Relaxed surfaces of HgMgSi2As4 (I-4)

Miller indices refer to the conventional cell with roughly a = 5.9 Å, c = 10.8 Å. A slab's termination, or an adsorbate's site, needn't be the most stable one. Unless it was free, the lattice is the bulk crystal's, which may come from another functional.

A (110) slab (12 As, 3 Hg, 3 Mg and 6 Si atoms), relaxed in r2SCAN with the first 8 atoms held:
24
Lattice="6.8553 0 0 -1.7773 6.6209 0 0 0 25.0705" pbc="T T F"
As 3.553 2.354 11.332
Si 3.428 0 11.51
Mg -0.889 3.31 11.51
As -0.59 5.889 11.689
As 2.817 5.951 13.454
Si 0 0 13.596
Hg 2.539 3.31 13.596
As 0.06 2.358 13.738
As -0.864 5.739 6.793
As 3.604 2.828 7.377
Mg 3.117 0.211 7.692
Si 5.725 3.757 7.835
As 0.259 2.529 9.257
Hg -1.659 6.408 9.279
Si 2.511 3.301 9.403
As 2.62 5.659 9.598
As -0.756 5.666 15.481
Si -0.888 3.32 15.691
Mg 1.692 6.492 15.797
As 3.74 2.5 15.874
Si 2.324 3.692 17.254
Hg 6.429 0.239 17.391
As 0.175 2.828 17.746
As 2.479 5.698 18.245

A (102) slab (24 As, 6 Hg, 6 Mg and 12 Si atoms), relaxed in r2SCAN with the first 16 atoms held:
48
Lattice="5.9001 0 0 0 16.0501 0 0 0 24.6254" pbc="T T F"
As 4.399 13.903 11.159
As 4.652 1.681 11.256
Si 0 3.687 11.293
Mg 0 7.7 11.293
As 4.199 9.669 11.29
Hg 0 11.712 11.293
Si 0 15.725 11.293
As 4.451 5.545 11.466
As 1.449 3.709 13.159
Hg 2.95 1.518 13.293
Si 2.95 5.531 13.293
As 1.702 7.538 13.255
Si 2.95 9.543 13.293
Mg 2.95 13.556 13.293
As 1.248 15.525 13.29
As 1.501 11.401 13.466
As 4.285 2.279 6.856
As 4.594 6.023 6.994
As 3.881 13.995 7.069
As 4.242 9.735 7.354
Hg 5.385 16.044 7.703
Si 5.409 3.979 7.767
Mg 5.434 12.058 7.776
Si 5.556 7.926 7.905
Mg 3.022 1.803 9.146
Hg 3.011 5.792 9.241
As 1.53 7.987 9.189
As 1.692 11.896 9.215
Si 3.013 13.888 9.2
As 1.253 3.797 9.3
Si 2.937 9.922 9.307
As 1.506 15.742 9.452
As 4.374 9.58 15.223
As 4.659 13.381 15.244
As 4.218 5.398 15.251
Si 0.023 15.349 15.298
As 4.591 1.265 15.433
Mg 0.06 3.472 15.391
Hg 0.106 7.489 15.414
Si 0.056 11.379 15.396
Si 2.617 1.304 16.545
Si 2.488 5.266 16.794
Hg 2.607 13.068 16.85
Mg 2.376 9.177 16.921
As 1.371 15.523 17.208
As 1.692 3.208 17.503
As 0.926 11.231 17.534
As 1.317 6.911 17.766

A (101) slab (12 As, 3 Hg, 3 Mg and 6 Si atoms), relaxed in r2SCAN with the first 10 atoms held:
24
Lattice="5.9001 0 0 -2.9501 6.1881 0 0 0 29.0449" pbc="T T F"
As 1.449 5.406 11.512
Hg 2.95 3.375 12.347
As 1.248 1.441 13.005
Mg 0 5.766 13.643
As -1.449 3.783 14.504
Si 0 1.969 14.94
As 4.652 0.059 15.553
Si 2.95 4.36 16.236
As 1.449 2.593 16.698
Hg 2.95 0.563 17.533
As 0.822 4.225 7.51
Hg 2.709 5.818 7.873
Mg 2.579 2.746 8.772
As 1.591 0.463 9.389
Si 0.087 4.76 9.695
As -1.231 2.878 10.278
Si -0.014 0.999 11.086
As -1.69 4.788 18.144
Mg 0.092 3.096 18.975
As 4.633 0.977 19.608
Si 2.994 5.227 20.136
Si 2.632 1.334 20.668
As 1.695 3.425 20.992
As -1.264 5.707 21.681
